Relaxed surfaces of Th3IrO4H4 (P4/mbm)

Miller indices refer to the conventional cell with roughly a = 5.6 Å, c = 9.4 Å. A slab's termination, or an adsorbate's site, needn't be the most stable one. Unless it was free, the lattice is the bulk crystal's, which may come from another functional.

A (001) slab (32 H, 8 Ir, 32 O and 24 Th atoms), relaxed in r2SCAN+rVV10 with the first 52 atoms held:
96
Lattice="8.0189 0 0 0 8.0189 0 0 0 34.3874" pbc="T T F"
Th 2.005 2.005 12.502
Th 6.014 2.005 12.502
Th 2.005 6.014 12.502
Th 6.014 6.014 12.502
O 2.005 0.052 13.883
O 4.061 2.005 13.883
O 7.967 2.005 13.883
O 2.005 3.958 13.883
O 6.014 4.061 13.883
O 0.052 6.014 13.883
O 3.958 6.014 13.883
O 6.014 7.967 13.883
Th 0 0 15.211
Th 4.009 0 15.211
Th 0 4.009 15.211
Th 4.009 4.009 15.211
H 6.014 0.888 16.009
H 0.888 2.005 16.009
H 3.121 2.005 16.009
H 6.014 3.121 16.009
H 2.005 4.897 16.009
H 4.897 6.014 16.009
H 7.131 6.014 16.009
H 2.005 7.131 16.009
Ir 2.005 2.005 17.194
Ir 6.014 2.005 17.194
Ir 2.005 6.014 17.194
Ir 6.014 6.014 17.194
H 6.014 0.888 18.378
H 0.888 2.005 18.378
H 3.121 2.005 18.378
H 6.014 3.121 18.378
H 2.005 4.897 18.378
H 4.897 6.014 18.378
H 7.131 6.014 18.378
H 2.005 7.131 18.378
Th 0 0 19.177
Th 4.009 0 19.177
Th 0 4.009 19.177
Th 4.009 4.009 19.177
O 2.005 0.052 20.504
O 4.061 2.005 20.504
O 7.967 2.005 20.504
O 2.005 3.958 20.504
O 6.014 4.061 20.504
O 0.052 6.014 20.504
O 3.958 6.014 20.504
O 6.014 7.967 20.504
Th 2.005 2.005 21.886
Th 6.014 2.005 21.886
Th 2.005 6.014 21.886
Th 6.014 6.014 21.886
H 2.005 4.297 8.174
H 0.32 6.014 8.202
H 3.689 6.014 8.202
H 2.005 7.731 8.174
H 0.322 2.005 8.306
H 3.688 2.005 8.306
Ir 2.005 6.014 8.31
Ir 2.005 2.005 8.46
H 6.014 0.031 8.614
H 6.014 3.978 8.614
Th 0.097 0.01 9.783
Th 3.913 0.01 9.783
Th 0.097 4 9.783
Th 3.913 4 9.783
O 6.014 0.009 11.13
O 4.039 2.005 11.126
O 7.989 2.005 11.126
O 6.014 4 11.13
O 4.051 6.014 11.099
O 7.978 6.014 11.099
O 2.005 4.034 11.226
O 2.005 7.994 11.226
O 6.014 0.024 23.161
O 6.014 3.985 23.161
O 0.041 2.005 23.288
O 3.968 2.005 23.288
O 2.005 4.019 23.257
O 0.03 6.014 23.262
O 3.98 6.014 23.262
O 2.005 8.01 23.257
Th 4.106 4.019 24.604
Th 7.922 4.019 24.604
Th 4.106 8.009 24.604
Th 7.922 8.009 24.604
H 2.005 4.04 25.773
H 2.005 7.988 25.773
Ir 6.014 6.014 25.927
Ir 6.014 2.005 26.077
H 4.331 6.014 26.081
H 7.697 6.014 26.081
H 6.014 0.288 26.214
H 4.329 2.005 26.186
H 7.699 2.005 26.186
H 6.014 3.722 26.214

A (001) slab (16 H, 4 Ir, 16 O and 12 Th atoms), relaxed in r2SCAN+rVV10 with the first 24 atoms held:
48
Lattice="5.6702 0 0 0 5.6702 0 0 0 33.2026" pbc="T T F"
Th 2.835 0 12.502
Th 0 2.835 12.502
O 4.216 1.381 13.883
O 1.381 1.454 13.883
O 4.289 4.216 13.883
O 1.454 4.289 13.883
Th 0 0 15.211
Th 2.835 2.835 15.211
H 2.045 0.79 16.009
H 4.881 2.045 16.009
H 0.79 3.625 16.009
H 3.625 4.881 16.009
Ir 2.835 0 17.194
Ir 0 2.835 17.194
H 2.045 0.79 18.378
H 4.881 2.045 18.378
H 0.79 3.625 18.378
H 3.625 4.881 18.378
Th 0 0 19.177
Th 2.835 2.835 19.177
O 4.216 1.381 20.504
O 1.381 1.454 20.504
O 4.289 4.216 20.504
O 1.454 4.289 20.504
H 4.159 1.324 8.229
H 1.324 1.511 8.229
H 4.346 4.159 8.229
H 1.511 4.346 8.229
Ir 2.835 0 8.281
Ir 0 2.835 8.281
Th 0 0 9.799
Th 2.835 2.835 9.799
O 1.422 1.413 11.21
O 4.257 1.422 11.21
O 1.413 4.248 11.21
O 4.248 4.257 11.21
Th 2.835 0 21.897
Th 0 2.835 21.897
O 1.461 1.374 23.27
O 4.296 1.461 23.27
O 1.374 4.209 23.27
O 4.209 4.296 23.27
Th 0 0 24.643
Th 2.835 2.835 24.643
H 3.99 1.155 25.735
H 1.155 1.68 25.735
H 4.515 3.99 25.735
H 1.68 4.515 25.735
